Relaxed point defects in HfNI (R-3m)

Each is one defect in a periodic cell, named by the atoms that it adds and removes. Nearby atoms may have rearranged, and its site needn't be the most stable one. Unless it was free, the lattice is the bulk crystal's, which may come from another functional.

Hf in place of one I atom (Hf17I15N16, charge +5), relaxed in r2SCAN+rVV10:
48
Lattice="1.8439 -9.5813 0 -9.2196 -3.1938 0 0 -4.2584 -10.5071" pbc="T T T"
I -5.499 -11.824 -8.957
I -0.174 -8.622 -8.972
I -7.481 -8.441 -8.947
I -3.79 -14.961 -8.73
I -7.469 -14.947 -8.71
I -1.923 -11.751 -8.731
I -3.763 -8.56 -8.737
I -1.95 -5.362 -8.724
Hf -3.676 -10.655 -6.563
Hf -5.61 -7.514 -6.581
Hf -1.941 -7.459 -6.57
Hf -3.819 -4.309 -6.586
Hf -0.175 -4.308 -6.565
Hf -5.613 -13.936 -6.545
Hf -7.396 -10.682 -6.512
Hf -0.044 -10.686 -6.547
N -7.398 -12.774 -6.191
N -3.81 -12.802 -6.17
N -5.563 -9.646 -6.212
N -1.824 -9.551 -6.164
N -7.538 -6.53 -6.177
N -3.82 -6.46 -6.176
N -0.032 -6.453 -6.226
N -1.991 -3.226 -6.155
N -3.678 -10.659 -4.462
N 0.003 -10.678 -4.426
N -7.398 -10.641 -4.443
N -5.678 -7.509 -4.428
N -1.928 -7.382 -4.427
N -7.448 -4.385 -4.413
N -3.791 -4.363 -4.385
N -0.201 -4.349 -4.354
Hf -7.417 -12.779 -4.053
Hf -3.77 -12.792 -4.059
Hf -5.53 -9.632 -4.069
Hf -7.503 -6.479 -4.114
Hf -3.823 -6.47 -4.116
Hf -0.07 -6.46 -4.135
Hf -1.99 -3.213 -4.103
Hf -1.869 -9.593 -4.022
I -5.567 -11.744 -1.895
I -3.691 -8.501 -1.872
I -0.105 -8.475 -1.875
I -3.71 -2.226 -1.856
I -7.5 -8.665 -1.715
I -0.183 -2.158 -1.693
I -5.402 -5.305 -1.634
Hf -7.423 -6.432 -0.06

Hf in place of one I atom (Hf17I15N16, charge -1), loosely relaxed in r2SCAN+rVV10:
48
Lattice="1.8439 -9.5813 0 -9.2196 -3.1938 0 0 -4.2584 -10.5071" pbc="T T T"
I -7.329 -15.04 -8.918
I -5.359 -11.68 -8.95
I -3.685 -14.925 -8.757
I -1.755 -11.591 -8.782
I -7.441 -8.679 -8.784
I -3.603 -8.518 -8.718
I -1.809 -5.404 -8.713
Hf -8.065 -12.334 -8.614
Hf -5.53 -13.837 -6.561
N -7.365 -12.751 -6.513
Hf -3.74 -10.641 -6.475
Hf -1.719 -7.526 -6.474
Hf -5.52 -7.447 -6.503
Hf -3.683 -4.285 -6.505
Hf -0.042 -4.207 -6.46
Hf -0.136 -10.578 -6.448
Hf -7.51 -10.527 -6.426
N -3.685 -12.782 -6.17
N -7.379 -6.389 -6.16
N -1.973 -9.611 -6.092
N -5.544 -9.543 -6.133
N -3.706 -6.398 -6.126
N -0.066 -6.247 -6.075
N -1.891 -3.204 -6.127
N -5.609 -13.791 -4.475
N -3.723 -10.661 -4.378
N -5.588 -7.426 -4.382
N -1.913 -7.419 -4.359
N -3.735 -4.251 -4.4
N -0.017 -10.691 -4.331
N -7.366 -10.526 -4.296
N -0.003 -4.2 -4.35
Hf -7.48 -12.688 -4.191
Hf -3.74 -12.761 -4.038
Hf -5.535 -9.555 -4.007
Hf -1.837 -9.552 -3.988
Hf -3.726 -6.375 -4.024
Hf -0.047 -6.395 -3.972
Hf -7.424 -6.33 -4.031
Hf -1.877 -3.186 -3.994
I -5.581 -11.712 -1.851
I -3.714 -8.505 -1.81
I -0.013 -8.515 -1.842
I -5.581 -5.282 -1.846
I -1.882 -5.298 -1.788
I -3.721 -2.12 -1.805
I -0.037 -2.081 -1.802
I -7.442 -8.464 -1.616

Hf in place of one I atom (Hf17I15N16, charge +2, atomic moments summing to 0.8 μB), relaxed in r2SCAN+rVV10:
48
Lattice="1.8439 -9.5813 0 -9.2196 -3.1938 0 0 -4.2584 -10.5071" pbc="T T T"
I -1.926 -11.894 -8.904
Hf -1.184 -9.226 -8.858
I -3.852 -8.506 -8.91
I -7.475 -14.791 -8.799
I -3.721 -14.927 -8.723
I -5.609 -11.713 -8.732
I -7.438 -8.544 -8.739
I -1.787 -5.427 -8.748
Hf -5.488 -13.825 -6.511
Hf -7.37 -10.649 -6.529
Hf -3.684 -10.648 -6.533
Hf 0.112 -10.611 -6.491
Hf -5.555 -7.444 -6.508
Hf -1.765 -7.366 -6.482
Hf -3.649 -4.285 -6.49
Hf 0.008 -4.236 -6.503
N -1.815 -9.537 -6.38
N -5.497 -9.568 -6.154
N -7.305 -12.759 -6.114
N -3.611 -12.777 -6.129
N -7.41 -6.37 -6.122
N -3.694 -6.413 -6.135
N 0.056 -6.348 -6.1
N -1.839 -3.17 -6.138
N -3.613 -10.612 -4.451
N -5.463 -13.813 -4.399
N -7.325 -10.624 -4.409
N 0.016 -10.578 -4.402
N -5.548 -7.436 -4.416
N -1.797 -7.4 -4.362
N -3.598 -4.3 -4.363
N -0.031 -4.248 -4.357
Hf -3.632 -12.762 -3.995
Hf -7.312 -12.739 -3.985
Hf -5.492 -9.567 -4.02
Hf -1.804 -9.546 -4.027
Hf -7.37 -6.36 -3.983
Hf -3.704 -6.413 -4.03
Hf 0.074 -6.369 -3.99
Hf -1.821 -3.142 -4.015
I -3.609 -8.474 -1.856
I -3.636 -2.084 -1.855
I -5.448 -11.672 -1.829
I -7.298 -8.483 -1.835
I 0.041 -8.483 -1.834
I -5.452 -5.301 -1.824
I 0.059 -2.075 -1.837
I -1.644 -5.219 -1.253

Hf in place of one I atom (Hf17I15N16, charge +4, atomic moments summing to 0.7 μB), relaxed in r2SCAN+rVV10:
48
Lattice="1.8439 -9.5813 0 -9.2196 -3.1938 0 0 -4.2584 -10.5071" pbc="T T T"
I -0.169 -8.607 -8.915
I -7.478 -8.447 -8.905
I -5.505 -11.817 -8.842
I -3.786 -14.962 -8.737
I -7.473 -14.944 -8.727
I -1.906 -11.742 -8.739
I -3.764 -8.557 -8.747
I -1.95 -5.371 -8.729
Hf -5.615 -13.925 -6.557
Hf -3.69 -10.66 -6.568
Hf -0.049 -10.675 -6.554
Hf -5.615 -7.517 -6.578
Hf -1.942 -7.462 -6.573
Hf -3.807 -4.303 -6.583
Hf -0.162 -4.307 -6.567
Hf -7.404 -10.697 -6.527
N -7.408 -12.786 -6.175
N -3.791 -12.811 -6.167
N -5.573 -9.645 -6.201
N -1.847 -9.551 -6.165
N -7.531 -6.517 -6.181
N -3.82 -6.456 -6.178
N -0.035 -6.454 -6.224
N -1.974 -3.217 -6.16
N -3.693 -10.667 -4.459
N -7.406 -10.656 -4.442
N -0.02 -10.669 -4.429
N -5.674 -7.512 -4.431
N -1.93 -7.382 -4.426
N -7.444 -4.378 -4.422
N -3.766 -4.355 -4.391
N -0.189 -4.35 -4.371
Hf -3.768 -12.801 -4.055
Hf -5.546 -9.637 -4.068
Hf -7.494 -6.465 -4.107
Hf -3.822 -6.465 -4.115
Hf -0.066 -6.458 -4.14
Hf -1.976 -3.205 -4.102
Hf -7.422 -12.793 -4.043
Hf -1.882 -9.595 -4.029
I -5.576 -11.764 -1.882
I -3.711 -8.517 -1.871
I -0.111 -8.479 -1.871
I -3.725 -2.204 -1.862
I -0.164 -2.184 -1.757
I -7.503 -8.648 -1.735
I -5.392 -5.313 -1.698
Hf -7.395 -6.419 -0.054

Hf in place of one I atom (Hf17I15N16, charge -2, atomic moments summing to 0.7 μB), relaxed in r2SCAN+rVV10:
48
Lattice="1.8439 -9.5813 0 -9.2196 -3.1938 0 0 -4.2584 -10.5071" pbc="T T T"
I -7.352 -15.004 -8.896
I -5.396 -11.689 -8.924
I -3.668 -14.927 -8.761
I -1.756 -11.612 -8.78
I -7.426 -8.68 -8.773
I -3.595 -8.512 -8.712
I -1.82 -5.408 -8.707
Hf 1.054 -9.082 -8.582
Hf -5.544 -13.829 -6.564
N -7.368 -12.744 -6.466
Hf -3.746 -10.648 -6.478
Hf -1.648 -7.562 -6.504
Hf -5.521 -7.439 -6.504
Hf -3.69 -4.286 -6.506
Hf -0.04 -4.197 -6.464
Hf -0.131 -10.593 -6.443
Hf -7.497 -10.525 -6.414
N -3.696 -12.791 -6.173
N -7.375 -6.375 -6.163
N -1.979 -9.635 -6.11
N -5.535 -9.534 -6.131
N -3.728 -6.382 -6.136
N -0.051 -6.227 -6.092
N -1.896 -3.216 -6.125
N -5.606 -13.791 -4.47
N -3.723 -10.666 -4.381
N -5.592 -7.423 -4.382
N -1.939 -7.401 -4.367
N -3.738 -4.248 -4.397
N -0.004 -4.197 -4.355
N -0.011 -10.716 -4.323
N -7.333 -10.533 -4.288
Hf -7.494 -12.68 -4.195
Hf -3.744 -12.761 -4.045
Hf -5.521 -9.548 -4.007
Hf -1.801 -9.527 -4.011
Hf -3.733 -6.371 -4.043
Hf -0.048 -6.439 -3.995
Hf -7.428 -6.329 -4.038
Hf -1.875 -3.198 -3.996
I -5.56 -11.703 -1.84
I -3.715 -8.506 -1.812
I -0.007 -8.51 -1.829
I -5.569 -5.298 -1.841
I -1.88 -5.32 -1.791
I -3.733 -2.114 -1.804
I -0.023 -2.092 -1.788
I -7.425 -8.468 -1.653
